Relaxed structures: C2/m Y2Si2O7(110) on P63/mmc LaSeF(10-10)

4 cells of Y2Si2O7(110) on 3 of LaSeF(10-10), with [001] along [1-21-3]; the film is strained by +0.4% and −2.7% in the plane and +1.1% along its normal. The learned potential PET-MAD placed the film on the substrate, for up to three pairs of terminations. DFT then relaxed up to 6 Å on each side of the interface, with the rest of the substrate held and the rest of the film rigid, and the same atoms of each slab alone.

The interface (30 F, 30 La, 112 O, 30 Se, 32 Si and 32 Y atoms), relaxed in r2SCAN+rVV10:
266
Lattice="4.2054 8.193 0 -8.4107 8.193 0 0 0 56" pbc="T T F"
F 0 2.047 7.494
F -4.205 10.24 7.494
F 0 10.24 7.494
La -2.103 2.048 8.706
La -6.308 10.241 8.706
La -2.103 10.241 8.706
Se -4.205 4.127 9.862
Se 0.001 4.127 9.862
Se -4.205 8.161 9.862
Se 0 8.161 9.862
Se -4.205 12.32 9.862
Se -4.205 16.354 9.862
F -2.101 2.046 11.065
La -2.103 6.142 11.056
La 2.102 6.142 11.056
F -6.307 10.239 11.065
F -2.101 10.239 11.065
La -2.103 14.335 11.056
La 0.001 2.049 12.273
F -4.204 6.142 12.298
F 0.001 6.142 12.298
La -4.204 10.242 12.273
La 0.002 10.242 12.273
F -4.204 14.335 12.298
Se -2.106 4.101 13.497
Se 2.099 4.101 13.497
Se -6.312 8.185 13.496
Se -2.106 8.185 13.496
Se 2.099 8.185 13.496
Se -2.106 12.294 13.497
F 0 2.048 14.711
La -4.205 6.145 14.711
La 0 6.145 14.711
F -4.205 10.241 14.711
F 0 10.241 14.711
La -4.205 14.338 14.711
La -2.103 2.048 15.925
F -6.308 6.145 15.925
F -2.103 6.145 15.925
F 2.103 6.145 15.925
La -6.308 10.241 15.925
La -2.103 10.241 15.925
Se 0 0 17.139
Se -4.205 4.096 17.139
Se 0 4.096 17.139
Se -4.205 8.193 17.139
Se 0 8.193 17.139
Se -4.205 12.289 17.139
F -2.103 2.048 18.353
La -6.308 6.145 18.353
La -2.103 6.145 18.353
La 2.103 6.145 18.353
F -6.308 10.241 18.353
F -2.103 10.241 18.353
La 0 2.048 19.567
F -4.205 6.145 19.567
F 0 6.145 19.567
La -4.205 10.241 19.567
La 0 10.241 19.567
F -4.205 14.338 19.567
Se -2.079 4.082 20.787
Se 2.076 4.072 20.775
Se -6.335 8.226 20.787
Se -2.107 8.191 20.775
Se 2.121 8.2 20.804
Se -2.098 12.284 20.766
La -4.156 6.115 22.017
La -0.031 6.215 21.975
F -4.204 10.222 21.97
F 0.017 10.205 21.955
La -4.242 14.311 21.995
F -0.01 2.112 22.14
F -6.308 6.225 23.105
F 2 6.003 23.17
F -2.026 6.059 23.248
La -6.275 10.232 23.209
La -2.066 10.277 23.199
La 2.046 10.217 23.287
Se -4.199 12.242 24.328
Se 0.025 12.264 24.321
Se -0.023 8.2 24.402
Se -4.132 8.324 24.48
Se 4.039 8.13 24.569
Se 0.004 3.817 25.065
La -6.291 6.391 25.476
La 2.158 5.832 25.563
La -2.048 6.227 25.718
F -4.187 5.99 26.706
F -2.416 12.843 26.835
F 0.941 7.03 27.159
O -6.381 7.181 27.833
O -2.206 7.605 27.789
O -5.307 13.741 27.787
O -1.48 5.111 27.886
O 0.294 1.074 27.998
O -0.722 11.26 28.103
Y -0.304 3.169 28.278
O -4.197 11.261 28.298
Y -2.66 9.749 28.378
O 1.674 9.851 28.382
Y -5.296 5.23 28.462
Y 2.496 7.781 28.493
Si -2.01 6.348 28.829
Si -7.133 8.236 28.805
Si -5.163 12.444 28.804
Si 0.292 10.397 29.034
O 1.697 3.784 29.178
O -3.449 5.96 29.494
O -0.817 9.377 29.664
O -4.068 15.701 29.733
O -6.076 8.953 29.813
O -1.018 6.628 30.076
O 0.815 11.278 30.334
O -4.577 12.903 30.324
O -0.643 3.079 30.431
O 1.603 7.206 30.405
O -3.501 9.162 30.384
O -1.798 13.278 30.471
Si -4.993 8.96 31.053
Si 0.186 6.869 31.159
Si -2.025 2.865 31.271
Si -3.193 12.995 31.259
Y 1.443 3.626 31.534
Y -3.882 5.628 31.66
Y 3.519 7.665 31.741
Y -1.695 9.703 31.706
O -5.04 7.565 31.906
O 0.314 5.478 31.988
O 2.261 9.602 31.964
O -5.465 10.2 32.009
O -2.948 11.589 32.02
O -0.254 8.056 32.188
O -2.359 4.068 32.294
O -3.489 14.208 32.302
O -2.523 6.549 33.33
O -7.78 8.597 33.33
O -0.42 10.645 33.33
O -5.677 12.694 33.33
O 0.093 3.019 33.367
O -5.164 5.068 33.367
O 2.196 7.116 33.367
O -3.061 9.164 33.367
Y -1.052 4.912 33.779
Y -6.309 6.96 33.779
Y 1.05 9.008 33.779
Y -4.206 11.056 33.779
Si 0.145 1.662 34.242
Si 2.248 5.758 34.242
Si -3.009 7.807 34.242
Si -0.906 11.903 34.242
O -1.281 1.378 34.963
O 0.822 5.474 34.963
O -4.435 7.522 34.963
O -2.332 11.619 34.963
O -1.923 8.007 35.44
O -7.18 10.055 35.44
O 0.179 12.103 35.44
O -5.077 14.151 35.44
O -1.513 4.403 35.912
O 0.589 8.499 35.912
O -4.667 10.547 35.912
O -2.565 14.644 35.912
Si -2.939 4.12 36.636
Si -0.836 8.217 36.636
Si -6.093 10.265 36.636
Si -3.99 14.361 36.636
Y 0.36 4.97 37.097
Y -4.897 7.018 37.097
Y 2.463 9.066 37.097
Y -2.794 11.114 37.097
O -3.425 5.382 37.543
O -0.782 6.861 37.514
O -6.039 8.909 37.514
O -1.322 9.478 37.543
O 1.32 10.958 37.514
O -6.579 11.527 37.543
O -3.936 13.006 37.514
O -4.476 15.623 37.543
O -0.436 1.752 38.775
O -0.974 4.367 38.812
O 1.667 5.848 38.775
O -6.23 6.415 38.812
O -3.59 7.896 38.775
O 1.129 8.463 38.812
O -4.128 10.512 38.812
O -1.487 11.993 38.775
Y -2.119 6.259 39.225
Y -7.376 8.307 39.225
Y -0.017 10.356 39.225
Y -5.273 12.404 39.225
Si -0.921 3.009 39.687
Si 1.181 7.106 39.687
Si -4.075 9.154 39.687
Si -1.973 13.251 39.687
O -2.348 2.725 40.408
O -0.245 6.821 40.408
O -5.502 8.87 40.408
O -3.399 12.966 40.408
O 0.164 3.209 40.886
O -5.093 5.257 40.886
O 2.267 7.306 40.886
O -2.99 9.354 40.886
O -2.58 5.75 41.357
O -7.837 7.798 41.357
O -0.477 9.847 41.357
O -5.734 11.895 41.357
Si 1.251 3.419 42.082
Si -4.006 5.468 42.082
Si 3.354 7.516 42.082
Si -1.903 9.564 42.082
Y -0.707 6.317 42.542
Y -5.964 8.365 42.542
Y 1.396 10.414 42.542
Y -3.861 12.462 42.542
O -3.952 4.112 42.959
O 0.765 4.681 42.988
O -4.491 6.729 42.988
O -1.849 8.209 42.959
O 2.868 8.777 42.988
O -7.106 10.257 42.959
O -2.389 10.826 42.988
O -5.003 14.353 42.959
O -1.516 3.106 44.156
O 0.586 7.203 44.156
O -4.67 9.251 44.156
O -2.568 13.347 44.156
O -1.963 5.743 44.341
O -7.219 7.791 44.341
O 0.14 9.839 44.341
O -5.117 11.888 44.341
Y -0.031 1.491 44.663
Y 2.072 5.588 44.663
Y -3.185 7.636 44.663
Y -1.082 11.732 44.663
Si -1.907 4.338 45.146
Si 0.196 8.434 45.146
Si -5.061 10.482 45.146
Si -2.958 14.579 45.146
O -3.366 4.139 45.861
O -1.263 8.236 45.861
O -6.52 10.284 45.861
O -4.417 14.381 45.861
O -0.738 4.309 46.284
O -5.995 6.358 46.284
O 1.365 8.406 46.284
O -3.892 10.454 46.284
O -0.586 1.355 46.822
O 1.517 5.452 46.822
O -3.74 7.5 46.822
O -1.637 11.596 46.822
Si 0.136 4.903 47.56
Si -5.121 6.951 47.56
Si 2.239 8.999 47.56
Si -3.018 11.048 47.56
Y -1.899 7.863 47.889
Y -7.156 9.911 47.889
Y 0.204 11.959 47.889
Y -5.053 14.008 47.889
O -0.737 6.072 48.247
O -5.994 8.12 48.247
O 1.366 10.169 48.247
O -3.891 12.217 48.247
O 0.688 3.709 48.507
O -4.569 5.757 48.507
O 2.791 7.805 48.507
O -2.466 9.854 48.507

The strained slab of C2/m Y2Si2O7(110) alone (112 O, 32 Si and 32 Y atoms), relaxed in r2SCAN+rVV10:
176
Lattice="4.2054 8.193 0 -8.4107 8.193 0 0 0 34.56" pbc="T T F"
O 0.328 1.1 7.015
O -2.278 7.66 6.979
O -5.416 13.836 7.031
O -6.354 7.147 7.057
O -0.708 11.347 7.054
O -1.239 5.087 7.198
O 1.463 9.611 7.258
O -3.986 11.512 7.334
Y -0.159 3.238 7.504
Y -5.383 5.301 7.495
Y 2.528 7.674 7.527
Y -2.692 9.711 7.521
Si -2.019 6.339 7.871
Si -7.138 8.273 7.889
Si -5.111 12.525 7.919
Si 0.279 10.421 7.988
O 1.817 3.692 8.322
O -3.519 5.863 8.434
O -0.879 9.554 8.759
O -4.126 15.806 8.82
O -6.122 9.02 8.931
O 1.004 11.264 9.212
O -1.238 6.717 9.296
O 1.504 7.191 9.426
O -3.549 9.204 9.496
O -4.57 12.927 9.47
O -1.789 13.252 9.505
O -0.537 2.996 9.586
Si 0.107 6.875 10.235
Si -5.031 8.973 10.16
Si -1.992 2.85 10.32
Si -3.167 13.004 10.353
Y 1.478 3.639 10.652
Y -3.857 5.657 10.687
Y 3.489 7.673 10.819
Y -1.709 9.696 10.805
O -5.052 7.556 10.969
O 2.233 9.597 11.038
O 0.282 5.48 11.056
O -2.93 11.607 11.127
O -5.479 10.188 11.155
O -2.366 4.066 11.318
O -0.253 8.07 11.293
O -3.458 14.239 11.367
O 0.088 3.024 12.45
O -5.169 5.072 12.45
O -2.528 6.553 12.412
O 2.191 7.12 12.45
O -7.785 8.602 12.412
O -3.066 9.169 12.45
O -0.425 10.65 12.412
O -5.682 12.698 12.412
Y -1.057 4.916 12.862
Y -6.314 6.964 12.862
Y 1.045 9.013 12.862
Y -4.212 11.061 12.862
Si 0.14 1.666 13.324
Si 2.243 5.763 13.324
Si -3.014 7.811 13.324
Si -0.911 11.908 13.324
O -1.286 1.382 14.046
O 0.816 5.478 14.046
O -4.44 7.527 14.046
O -2.338 11.623 14.046
O -1.928 8.011 14.523
O -7.185 10.059 14.523
O 0.174 12.108 14.523
O -5.083 14.156 14.523
O -1.518 4.407 14.995
O 0.584 8.504 14.995
O -4.673 10.552 14.995
O -2.57 14.648 14.995
Si -2.944 4.125 15.719
Si -0.841 8.221 15.719
Si -6.098 10.269 15.719
Si -3.995 14.366 15.719
Y 0.355 4.974 16.18
Y -4.902 7.023 16.18
Y 2.457 9.071 16.18
Y -2.799 11.119 16.18
O -3.43 5.386 16.626
O -0.788 6.866 16.597
O -6.044 8.914 16.597
O -1.327 9.483 16.626
O 1.315 10.962 16.597
O -6.584 11.531 16.626
O -3.942 13.01 16.597
O -4.481 15.628 16.626
O -0.441 1.756 17.858
O -0.979 4.371 17.895
O 1.662 5.853 17.858
O -6.236 6.42 17.895
O -3.595 7.901 17.858
O 1.124 8.468 17.895
O -4.133 10.516 17.895
O -1.492 11.997 17.858
Y -2.124 6.264 18.307
Y -7.381 8.312 18.307
Y -0.022 10.36 18.307
Y -5.278 12.408 18.307
Si -0.927 3.014 18.77
Si 1.176 7.11 18.77
Si -4.081 9.159 18.77
Si -1.978 13.255 18.77
O -2.353 2.729 19.491
O -0.25 6.826 19.491
O -5.507 8.874 19.491
O -3.405 12.971 19.491
O 0.159 3.214 19.968
O -5.098 5.262 19.968
O 2.261 7.31 19.968
O -2.995 9.358 19.968
O -2.585 5.755 20.44
O -7.842 7.803 20.44
O -0.483 9.851 20.44
O -5.739 11.899 20.44
Si 1.246 3.424 21.164
Si -4.011 5.472 21.164
Si 3.349 7.52 21.164
Si -1.908 9.569 21.164
Y -0.712 6.322 21.625
Y -5.969 8.37 21.625
Y 1.391 10.418 21.625
Y -3.866 12.466 21.625
O -3.957 4.117 22.042
O -1.854 8.213 22.042
O -7.111 10.261 22.042
O -5.008 14.358 22.042
O 0.76 4.685 22.071
O -4.497 6.734 22.071
O 2.863 8.782 22.071
O -2.394 10.83 22.071
O -1.521 3.111 23.238
O 0.581 7.207 23.238
O -4.676 9.255 23.238
O -2.573 13.352 23.238
O -1.968 5.747 23.423
O -7.225 7.796 23.423
O 0.135 9.844 23.423
O -5.122 11.892 23.423
Y -0.036 1.496 23.746
Y 2.066 5.592 23.746
Y -3.19 7.64 23.746
Y -1.088 11.737 23.746
Si -1.912 4.342 24.229
Si 0.191 8.439 24.229
Si -5.066 10.487 24.229
Si -2.963 14.583 24.229
O -3.371 4.144 24.944
O -1.268 8.24 24.944
O -6.525 10.289 24.944
O -4.423 14.385 24.944
O -0.743 4.314 25.367
O -6 6.362 25.367
O 1.359 8.41 25.367
O -3.897 10.459 25.367
O -0.591 1.36 25.905
O 1.512 5.456 25.905
O -3.745 7.504 25.905
O -1.643 11.601 25.905
Si 0.131 4.907 26.643
Si -5.126 6.956 26.643
Si 2.233 9.004 26.643
Si -3.023 11.052 26.643
Y -1.904 7.867 26.971
Y -7.161 9.916 26.971
Y 0.198 11.964 26.971
Y -5.058 14.012 26.971
O -0.742 6.077 27.329
O -5.999 8.125 27.329
O 1.361 10.173 27.329
O -3.896 12.221 27.329
O 0.683 3.713 27.59
O -4.574 5.761 27.59
O 2.786 7.81 27.59
O -2.471 9.858 27.59
